Relaxed surfaces of Hf2S (P63/mmc)

Miller indices refer to the conventional cell with roughly a = 3.4 Å, c = 11.8 Å. A slab's termination, or an adsorbate's site, needn't be the most stable one. Unless it was free, the lattice is the bulk crystal's, which may come from another functional.

A (0001) slab (8 Hf and 4 S atoms), relaxed in r2SCAN:
12
Lattice="3.3815 0 0 0 5.8569 0 0 0 26.7398" pbc="T T F"
S 0 5.754 7.66
Hf 1.691 0.997 9.183
Hf 0 3.905 9.295
Hf 0 1.963 11.59
Hf 1.691 4.924 11.6
S 0 0.028 13.385
S 1.691 2.956 13.354
Hf 0 1.996 15.14
Hf 1.691 4.891 15.15
Hf 1.691 0.977 17.445
Hf 0 3.925 17.557
S 1.691 2.826 19.08

A (10-10) slab (20 Hf and 10 S atoms), relaxed in r2SCAN:
30
Lattice="3.3815 0 0 0 11.7398 0 0 0 29.6421" pbc="T T F"
S 0 2.935 7.435
Hf 1.691 1.272 8.559
Hf 1.691 4.598 8.559
Hf 0 6.922 9.511
Hf 0 10.687 9.511
S 1.691 8.805 10.257
S 1.691 2.935 10.506
Hf 0 1.197 11.498
Hf 0 4.673 11.498
Hf 1.691 7.07 12.36
Hf 1.691 10.54 12.36
S 0 8.805 13.305
S 0 2.935 13.428
Hf 1.691 1.184 14.389
Hf 1.691 4.686 14.389
Hf 0 7.054 15.254
Hf 0 10.556 15.254
S 1.691 8.805 16.214
S 1.691 2.935 16.337
Hf 0 1.2 17.282
Hf 0 4.67 17.282
Hf 1.691 7.067 18.144
Hf 1.691 10.543 18.144
S 0 8.805 19.136
S 0 2.935 19.385
Hf 1.691 1.053 20.131
Hf 1.691 4.817 20.131
Hf 0 7.141 21.083
Hf 0 10.468 21.083
S 1.691 8.805 22.207

A (10-13) slab (20 Hf and 10 S atoms), relaxed in r2SCAN:
30
Lattice="3.3815 0 0 1.6907 14.663 0 0 0 25.5508" pbc="T T F"
S 3.381 7.053 7.411
Hf 1.691 8.941 7.872
Hf 3.381 4.521 8.097
Hf 3.381 1.431 8.279
Hf 3.381 11.411 8.494
S 1.691 13.494 8.48
S 1.691 5.284 9.857
Hf 3.381 7.271 10.076
Hf 1.691 2.723 10.355
Hf 3.381 14.28 10.41
Hf 1.691 9.74 10.799
S 3.381 11.745 11.045
S 3.381 3.534 12.174
Hf 1.691 5.547 12.461
Hf 3.381 0.942 12.656
Hf 1.691 12.593 12.894
Hf 3.381 7.988 13.09
S 1.691 10.001 13.377
S 1.691 1.79 14.506
Hf 3.381 3.795 14.752
Hf 3.381 13.918 15.14
Hf 3.381 10.812 15.196
Hf 1.691 6.264 15.475
S 3.381 8.251 15.693
S 3.381 0.041 17.071
Hf 1.691 2.124 17.056
Hf 1.691 12.104 17.271
Hf 1.691 9.014 17.453
Hf 3.381 4.594 17.678
S 1.691 6.482 18.14

A (10-12) slab (20 Hf and 10 S atoms), relaxed in r2SCAN:
30
Lattice="3.3815 0 0 0 13.1196 0 0 0 27.4085" pbc="T T F"
Hf 1.691 3.73 7.699
S 1.691 1.249 8.297
S 0 7.931 8.393
Hf 1.691 9.837 8.497
Hf 0 12.355 8.689
Hf 0 5.453 9.362
Hf 0 2.358 10.06
Hf 0 8.585 10.977
S 1.691 6.575 11.065
S 0 13.089 11.133
Hf 1.691 11.099 11.276
Hf 1.691 4.097 11.947
Hf 1.691 1.146 12.758
S 0 5.241 13.622
Hf 1.691 7.285 13.59
Hf 0 9.803 13.818
S 1.691 11.847 13.787
Hf 0 2.823 14.65
Hf 0 12.991 15.461
Hf 0 5.989 16.133
S 1.691 3.999 16.276
S 0 10.514 16.343
Hf 1.691 8.503 16.432
Hf 1.691 1.611 17.349
Hf 1.691 11.636 18.046
Hf 1.691 4.733 18.719
Hf 0 7.251 18.911
S 1.691 9.157 19.015
S 0 2.719 19.111
Hf 0 0.239 19.709

A (30-31) slab (44 Hf and 22 S atoms), relaxed in r2SCAN with the first 28 atoms held:
66
Lattice="3.3815 0 0 1.6907 35.3408 0 0 0 27.1598" pbc="T T F"
S 1.691 14.382 11.391
Hf 3.381 4.351 11.537
Hf 3.381 30.262 11.732
S 1.691 20.231 11.878
Hf 3.381 33.761 12.023
Hf 3.381 12.551 12.218
S 1.691 26.081 12.364
Hf 3.381 16.05 12.509
Hf 1.691 6.621 12.705
S 1.691 31.931 12.85
Hf 1.691 10.119 12.996
Hf 3.381 24.251 13.191
S 3.381 2.44 13.337
Hf 3.381 27.749 13.482
Hf 1.691 18.32 13.678
S 3.381 8.289 13.823
Hf 1.691 21.819 13.969
Hf 1.691 0.609 14.164
S 3.381 14.139 14.309
Hf 1.691 4.108 14.455
Hf 1.691 30.02 14.65
S 3.381 19.989 14.796
Hf 1.691 33.518 14.941
Hf 1.691 12.309 15.137
S 3.381 25.838 15.282
Hf 1.691 15.807 15.428
Hf 3.381 6.378 15.623
S 3.381 31.688 15.769
S 3.381 2.939 7.4
Hf 3.381 28.323 7.783
Hf 1.691 1.174 8.369
S 3.381 14.663 8.373
Hf 1.691 4.522 8.64
Hf 1.691 30.426 8.899
Hf 1.691 34.112 9.145
Hf 1.691 12.88 9.314
S 3.381 26.281 9.299
Hf 1.691 16.237 9.627
Hf 3.381 6.778 9.803
S 3.381 32.209 9.863
Hf 3.381 10.46 10.092
S 1.691 2.683 10.435
Hf 1.691 24.505 10.354
Hf 1.691 27.931 10.584
S 1.691 8.547 10.812
Hf 3.381 18.505 10.812
Hf 3.381 22.095 11.105
Hf 3.381 0.862 11.288
Hf 3.381 9.878 15.851
Hf 1.691 23.954 16.047
S 1.691 2.197 16.355
Hf 1.691 27.57 16.365
Hf 3.381 18.146 16.53
S 1.691 8.058 16.709
Hf 3.381 21.5 16.835
Hf 3.381 0.28 17.052
S 1.691 13.86 17.279
Hf 3.381 3.971 17.368
Hf 3.381 29.836 17.548
S 1.691 19.731 17.802
Hf 3.381 33.199 17.836
Hf 3.381 12.058 17.928
Hf 1.691 6.243 18.522
Hf 1.691 9.615 18.74
S 1.691 31.423 18.784
S 3.381 7.862 19.726

A (20-25) slab (36 Hf and 18 S atoms), relaxed in r2SCAN:
54
Lattice="3.3815 0 0 1.6907 27.6709 0 0 0 25.7737" pbc="T T F"
S 1.691 22.069 7.506
Hf 1.691 3.4 7.656
Hf 3.381 23.983 7.821
S 1.691 0.881 8.082
Hf 1.691 26.491 8.245
Hf 1.691 19.614 8.405
S 3.381 7.56 8.776
Hf 1.691 16.566 8.839
Hf 1.691 9.46 9.06
S 1.691 14.012 9.299
Hf 3.381 4.96 9.478
Hf 3.381 11.955 9.49
Hf 3.381 1.831 9.94
S 3.381 20.512 10.099
Hf 1.691 22.504 10.152
Hf 3.381 25.014 10.678
Hf 3.381 18.007 10.81
S 1.691 27.024 10.754
Hf 3.381 14.929 11.167
S 1.691 5.92 11.271
Hf 3.381 7.948 11.404
Hf 1.691 10.42 11.946
Hf 1.691 3.388 11.984
S 3.381 12.447 12.01
Hf 1.691 0.39 12.504
S 1.691 18.978 12.552
Hf 3.381 21.007 12.669
Hf 1.691 23.487 13.104
S 3.381 25.517 13.222
Hf 1.691 16.434 13.27
S 3.381 4.376 13.764
Hf 1.691 6.404 13.828
Hf 1.691 13.436 13.789
Hf 3.381 8.876 14.37
S 1.691 10.904 14.503
Hf 3.381 1.895 14.607
S 3.381 17.471 15.02
Hf 1.691 26.488 14.964
Hf 1.691 19.481 15.096
Hf 3.381 21.99 15.622
S 1.691 23.983 15.675
Hf 3.381 14.993 15.834
Hf 3.381 4.869 16.284
Hf 3.381 11.864 16.296
S 1.691 2.812 16.474
Hf 1.691 7.364 16.714
Hf 1.691 0.258 16.935
S 3.381 9.264 16.997
Hf 3.381 24.881 17.369
Hf 3.381 18.004 17.529
S 1.691 15.943 17.692
Hf 1.691 20.512 17.952
Hf 1.691 13.424 18.118
S 3.381 22.425 18.268

A (10-11) slab (20 Hf and 10 S atoms), relaxed in r2SCAN with the first 14 atoms held:
30
Lattice="3.3815 0 0 1.6907 12.0995 0 0 0 29.2555" pbc="T T F"
Hf 3.381 3.606 11.713
S 1.691 7.834 11.762
S 3.381 1.43 13.183
Hf 1.691 5.659 13.231
Hf 3.381 11.59 13.705
Hf 1.691 9.065 14.081
Hf 1.691 2.897 14.555
S 3.381 7.126 14.603
S 1.691 0.721 16.024
Hf 3.381 4.95 16.073
Hf 1.691 10.882 16.546
Hf 3.381 8.356 16.922
Hf 3.381 2.188 17.396
S 1.691 6.417 17.445
S 3.381 2.806 7.405
Hf 1.691 0.926 8.11
Hf 1.691 10.483 8.502
S 3.381 8.596 8.846
Hf 1.691 4.195 8.879
Hf 3.381 6.353 10.262
S 1.691 2.121 10.373
Hf 3.381 0.182 10.915
Hf 3.381 9.762 11.224
Hf 1.691 4.279 18.923
S 1.691 12.08 18.89
Hf 3.381 10.102 19.376
Hf 1.691 7.622 19.716
Hf 1.691 1.532 20.19
S 3.381 5.694 20.45
Hf 3.381 3.439 21.623

A (20-23) slab (32 Hf and 16 S atoms), relaxed in r2SCAN with the first 18 atoms held:
48
Lattice="3.3815 0 0 1.6907 25.0693 0 0 0 26.4986" pbc="T T F"
S 3.381 0.696 11.456
Hf 1.691 15.046 11.614
Hf 1.691 21.228 11.843
Hf 3.381 23.78 11.755
Hf 1.691 4.892 11.984
S 3.381 19.242 12.142
S 1.691 12.718 12.827
Hf 1.691 1.998 12.985
Hf 3.381 10.732 13.127
Hf 1.691 8.18 13.214
Hf 3.381 16.914 13.355
S 3.381 6.194 13.513
S 3.381 24.739 14.199
Hf 3.381 14.02 14.357
Hf 1.691 22.753 14.498
Hf 3.381 20.202 14.585
Hf 3.381 3.866 14.727
S 1.691 18.216 14.884
Hf 1.691 4.104 7.644
S 1.691 1.722 8.557
Hf 3.381 16.144 8.992
Hf 1.691 24.787 9.076
Hf 3.381 22.243 9.181
Hf 3.381 5.844 9.281
S 1.691 20.334 9.34
S 3.381 13.79 9.939
Hf 3.381 2.978 10.226
Hf 1.691 11.79 10.431
Hf 3.381 9.286 10.494
Hf 1.691 17.956 10.55
S 1.691 7.254 10.744
S 3.381 11.697 15.572
Hf 3.381 0.973 15.859
Hf 3.381 7.179 15.896
Hf 1.691 9.717 15.882
Hf 1.691 15.917 16.108
S 1.691 5.191 16.225
S 1.691 23.645 16.998
Hf 1.691 12.991 17.159
Hf 3.381 21.733 17.162
Hf 1.691 19.19 17.263
Hf 1.691 2.963 17.477
S 3.381 17.189 17.775
S 1.691 10.612 18.379
Hf 3.381 8.701 18.497
Hf 1.691 6.127 18.605
Hf 3.381 14.818 18.706
S 3.381 4.181 19.095

A (30-31) slab (44 Hf and 22 S atoms), relaxed in r2SCAN:
66
Lattice="3.3815 0 0 1.6907 35.3408 0 0 0 27.1598" pbc="T T F"
S 3.381 2.71 7.553
S 3.381 14.615 8.178
Hf 1.691 1.008 8.595
Hf 1.691 4.314 8.769
Hf 1.691 30.567 9.08
Hf 1.691 12.849 9.152
Hf 1.691 16.204 9.412
Hf 1.691 33.899 9.382
S 3.381 26.368 9.487
Hf 3.381 6.599 9.812
Hf 3.381 10.451 9.939
S 3.381 32.117 10.204
Hf 1.691 24.661 10.485
S 1.691 2.563 10.621
S 1.691 8.495 10.552
Hf 3.381 18.448 10.583
Hf 1.691 28.018 10.671
Hf 3.381 22.235 11.124
S 1.691 14.377 11.209
Hf 3.381 0.778 11.506
S 1.691 20.237 11.54
Hf 3.381 4.24 11.717
Hf 3.381 30.245 11.949
Hf 3.381 12.565 12.064
Hf 3.381 16.039 12.329
Hf 3.381 33.707 12.25
Hf 1.691 6.626 12.6
S 1.691 26.148 12.557
Hf 1.691 10.116 12.762
S 1.691 31.903 13.057
Hf 3.381 24.316 13.367
Hf 1.691 18.325 13.47
S 3.381 2.401 13.551
S 3.381 8.328 13.609
Hf 3.381 27.744 13.69
Hf 1.691 21.754 13.793
S 3.381 14.167 14.103
Hf 1.691 0.613 14.397
Hf 1.691 4.102 14.56
S 3.381 19.922 14.603
Hf 1.691 30.031 14.831
Hf 1.691 12.363 14.909
Hf 1.691 33.505 15.096
Hf 1.691 15.824 15.211
Hf 3.381 6.489 15.443
S 3.381 25.833 15.62
Hf 3.381 9.951 15.654
Hf 1.691 23.835 16.036
S 3.381 31.692 15.951
S 1.691 8.165 16.539
Hf 3.381 18.052 16.489
S 1.691 2.233 16.608
Hf 1.691 27.622 16.577
Hf 3.381 21.409 16.674
S 1.691 13.953 16.956
Hf 3.381 0.277 17.22
Hf 3.381 4.13 17.348
S 1.691 19.701 17.673
Hf 3.381 29.865 17.748
Hf 3.381 12.17 17.778
Hf 3.381 33.22 18.008
Hf 3.381 15.502 18.08
Hf 1.691 6.415 18.391
Hf 1.691 9.72 18.565
S 1.691 31.455 18.982
S 3.381 8.019 19.607

A (30-32) slab (44 Hf and 22 S atoms), relaxed in r2SCAN with the first 30 atoms held:
66
Lattice="3.3815 0 0 0 35.7029 0 0 0 27.23" pbc="T T F"
Hf 0 21.677 11.352
Hf 1.691 27.628 11.352
Hf 1.691 6.153 11.739
Hf 0 12.104 11.739
S 0 1.934 12.027
S 1.691 19.786 12.027
Hf 1.691 9.616 12.315
Hf 0 15.567 12.315
Hf 1.691 0.043 12.702
Hf 0 29.795 12.702
S 0 7.725 12.99
S 1.691 25.576 12.99
Hf 1.691 3.506 13.278
Hf 0 33.258 13.278
Hf 1.691 17.734 13.665
Hf 0 23.685 13.665
S 0 13.515 13.952
S 1.691 31.367 13.952
Hf 1.691 21.197 14.24
Hf 0 27.148 14.24
Hf 0 5.673 14.627
Hf 1.691 11.624 14.627
S 1.691 1.454 14.915
S 0 19.305 14.915
Hf 0 9.136 15.203
Hf 1.691 15.086 15.203
Hf 1.691 29.315 15.59
Hf 0 35.265 15.59
S 1.691 7.244 15.878
S 0 25.096 15.878
Hf 1.691 4.575 7.627
S 0 14.525 8.078
Hf 0 28.2 8.589
Hf 0 6.582 8.913
Hf 1.691 12.671 8.872
S 1.691 2.419 8.973
Hf 0 10.198 9.431
Hf 1.691 15.986 9.46
Hf 1.691 30.231 9.846
Hf 0 0.554 9.854
S 0 26.052 9.958
S 1.691 8.25 10.065
Hf 0 3.945 10.385
Hf 1.691 33.816 10.39
Hf 0 18.153 10.82
Hf 1.691 24.174 10.856
S 0 31.879 11.033
S 1.691 13.993 11.071
Hf 1.691 32.781 16.108
Hf 0 3.049 16.294
Hf 0 17.327 16.494
Hf 1.691 23.154 16.485
S 0 30.893 16.813
S 1.691 12.993 16.89
Hf 0 20.646 17.073
Hf 1.691 26.741 17.104
Hf 0 11.151 17.412
Hf 1.691 5.299 17.522
S 0 0.913 17.874
S 1.691 18.804 17.891
Hf 1.691 8.636 18.033
Hf 1.691 34.763 18.367
Hf 0 28.917 18.456
S 0 6.815 18.874
Hf 0 32.262 18.969
S 1.691 30.425 19.794

A (20-21) slab (32 Hf and 16 S atoms), relaxed in r2SCAN with the first 22 atoms held:
48
Lattice="3.3815 0 0 1.6907 23.6614 0 0 0 27.6172" pbc="T T F"
Hf 3.381 12.337 11.424
S 1.691 20.024 11.399
Hf 1.691 6.391 11.667
Hf 3.381 15.82 11.859
S 3.381 2.188 12.126
Hf 1.691 9.875 12.101
Hf 1.691 0.325 12.877
S 3.381 8.012 12.852
Hf 1.691 18.041 13.12
Hf 1.691 3.808 13.312
S 3.381 13.837 13.579
Hf 1.691 21.524 13.554
Hf 1.691 11.974 14.33
S 3.381 19.662 14.305
Hf 3.381 6.029 14.572
Hf 1.691 15.458 14.765
S 1.691 1.825 15.032
Hf 3.381 9.512 15.007
S 1.691 7.65 15.758
Hf 1.691 23.624 15.783
Hf 3.381 17.678 16.025
Hf 3.381 3.446 16.218
Hf 1.691 4.632 7.624
S 3.381 14.594 7.667
Hf 1.691 12.781 8.545
Hf 3.381 6.69 8.827
Hf 1.691 16.123 8.975
S 1.691 2.533 9.062
Hf 3.381 10.332 9.213
S 1.691 8.412 9.898
Hf 3.381 0.705 10.019
Hf 3.381 18.341 10.235
Hf 3.381 4.123 10.408
S 1.691 14.202 10.678
Hf 3.381 21.937 10.672
Hf 3.381 21.167 16.397
S 1.691 13.465 16.587
Hf 3.381 11.518 17.206
S 1.691 19.312 17.182
Hf 1.691 5.72 17.434
Hf 3.381 15.2 17.67
Hf 1.691 9.061 17.891
S 3.381 1.42 17.986
Hf 3.381 23.255 18.566
S 3.381 7.247 18.762
Hf 1.691 17.422 18.918
Hf 1.691 20.781 19.277
S 3.381 18.988 20.188

A (20-21) slab (32 Hf and 16 S atoms), relaxed in r2SCAN:
48
Lattice="3.3815 0 0 1.6907 23.6614 0 0 0 27.3501" pbc="T T F"
S 3.381 2.793 7.52
Hf 1.691 1.034 8.458
Hf 1.691 18.916 8.578
Hf 1.691 4.32 8.83
S 3.381 14.606 8.756
Hf 1.691 22.203 9.099
Hf 1.691 12.836 9.659
S 3.381 20.38 9.816
Hf 3.381 6.546 9.992
Hf 1.691 16.246 9.97
Hf 3.381 10.395 10.329
S 1.691 2.462 10.576
S 1.691 8.408 10.822
Hf 3.381 0.622 11.352
Hf 3.381 18.402 11.412
Hf 3.381 4.078 11.766
S 1.691 14.279 11.77
Hf 3.381 21.825 11.967
Hf 3.381 12.411 12.547
S 1.691 19.964 12.668
Hf 1.691 6.422 12.766
Hf 3.381 15.858 12.985
Hf 1.691 9.916 13.121
S 3.381 2.125 13.487
S 3.381 8.075 13.863
Hf 1.691 0.283 14.229
Hf 1.691 18.003 14.365
Hf 1.691 3.778 14.584
S 3.381 13.897 14.682
Hf 1.691 21.45 14.803
Hf 1.691 12.036 15.383
Hf 3.381 6.122 15.584
S 3.381 19.582 15.58
Hf 1.691 15.459 15.938
Hf 3.381 9.578 15.998
S 1.691 1.792 16.528
S 1.691 7.738 16.774
Hf 1.691 23.466 17.021
Hf 3.381 3.654 17.358
Hf 3.381 17.615 17.38
S 1.691 13.481 17.534
Hf 3.381 21.025 17.691
Hf 3.381 11.658 18.251
Hf 1.691 5.88 18.52
S 1.691 19.255 18.595
Hf 3.381 14.945 18.772
Hf 1.691 9.166 18.892
S 3.381 7.406 19.83
